Relaxed structures: Hg0.375Cd0.125Mg0.5Te/Hg0.6875Cd0.3125Te on CdTe(001)

Each layer is strained to the substrate's lattice, and an alloy is one quasirandom cell.

A superlattice of the two layers (Cd9Hg29Mg10Te48), relaxed in r2SCAN:
96
Lattice="9.232 0 0 0 9.232 0 0 0 38.9541" pbc="T T T"
Hg 9.228 0.005 0.822
Mg 4.62 4.604 0.812
Hg 9.224 4.623 0.817
Hg 4.622 9.22 0.813
Te 2.341 4.624 2.412
Te 6.885 4.655 2.43
Te 2.31 9.23 2.452
Te 6.924 9.215 2.469
Hg 2.314 2.319 4.063
Hg 6.917 2.327 4.057
Cd 2.318 6.915 4.076
Mg 6.92 6.921 4.053
Te 9.2 6.88 5.649
Te 4.616 2.316 5.727
Te 9.23 2.339 5.694
Te 4.658 6.922 5.678
Mg 4.621 9.22 7.247
Mg 4.626 4.633 7.266
Mg 9.222 4.628 7.288
Hg 9.216 9.217 7.275
Te 2.313 4.656 8.823
Te 6.92 4.614 8.859
Te 2.348 9.201 8.86
Te 6.871 9.226 8.895
Cd 2.329 2.322 10.437
Mg 6.917 2.313 10.435
Mg 6.911 6.911 10.446
Mg 2.318 6.918 10.454
Te 9.21 2.31 12.013
Te 4.617 6.867 12.025
Te 9.228 6.923 11.983
Te 4.652 2.339 12.056
Hg 4.627 9.212 13.641
Hg 9.226 9.227 13.643
Mg 4.621 4.611 13.662
Hg 9.22 4.622 13.652
Te 2.331 4.626 15.248
Te 6.891 4.657 15.278
Te 2.31 9.222 15.267
Te 6.928 9.197 15.299
Hg 2.308 2.313 16.88
Hg 6.921 2.317 16.88
Cd 2.315 6.915 16.906
Mg 6.929 6.916 16.902
Te 0 2.314 18.514
Te 4.614 2.306 18.527
Te 4.648 6.933 18.499
Te 9.213 6.929 18.492
Hg 9.23 0.003 20.146
Hg 0.001 4.627 20.147
Hg 4.619 4.623 20.151
Cd 4.616 9.226 20.151
Te 6.922 0.001 21.787
Te 2.308 4.621 21.784
Te 6.928 4.618 21.791
Te 2.308 9.23 21.78
Hg 2.308 2.309 23.418
Hg 6.925 2.308 23.425
Hg 2.307 6.926 23.424
Hg 6.924 6.926 23.425
Te 0.002 2.308 25.059
Te 4.614 2.309 25.062
Te 0 6.925 25.061
Te 4.615 6.92 25.064
Hg 0 0.001 26.695
Hg 4.616 -0.001 26.697
Hg 0.001 4.616 26.694
Cd 4.617 4.613 26.697
Te 6.925 0 28.34
Te 2.312 4.62 28.332
Te 6.919 4.616 28.335
Te 2.307 9.226 28.335
Hg 2.31 2.307 29.965
Cd 6.924 2.31 29.964
Cd 2.308 6.921 29.97
Cd 6.922 6.922 29.966
Te 4.622 2.302 31.601
Te 9.229 2.306 31.597
Te 4.615 6.931 31.598
Te 9.231 6.926 31.594
Cd 4.613 -0.001 33.239
Hg 9.23 0 33.242
Hg 0 4.615 33.233
Hg 4.616 4.615 33.235
Te 2.311 0.002 34.875
Te 6.917 0.001 34.874
Te 2.307 4.613 34.869
Te 6.924 4.614 34.869
Hg 2.313 2.309 36.515
Hg 6.916 2.308 36.513
Hg 2.313 6.922 36.506
Hg 6.917 6.922 36.507
Te 9.228 2.31 38.143
Te 9.231 6.932 38.132
Te 4.616 2.325 38.166
Te 4.615 6.887 38.16
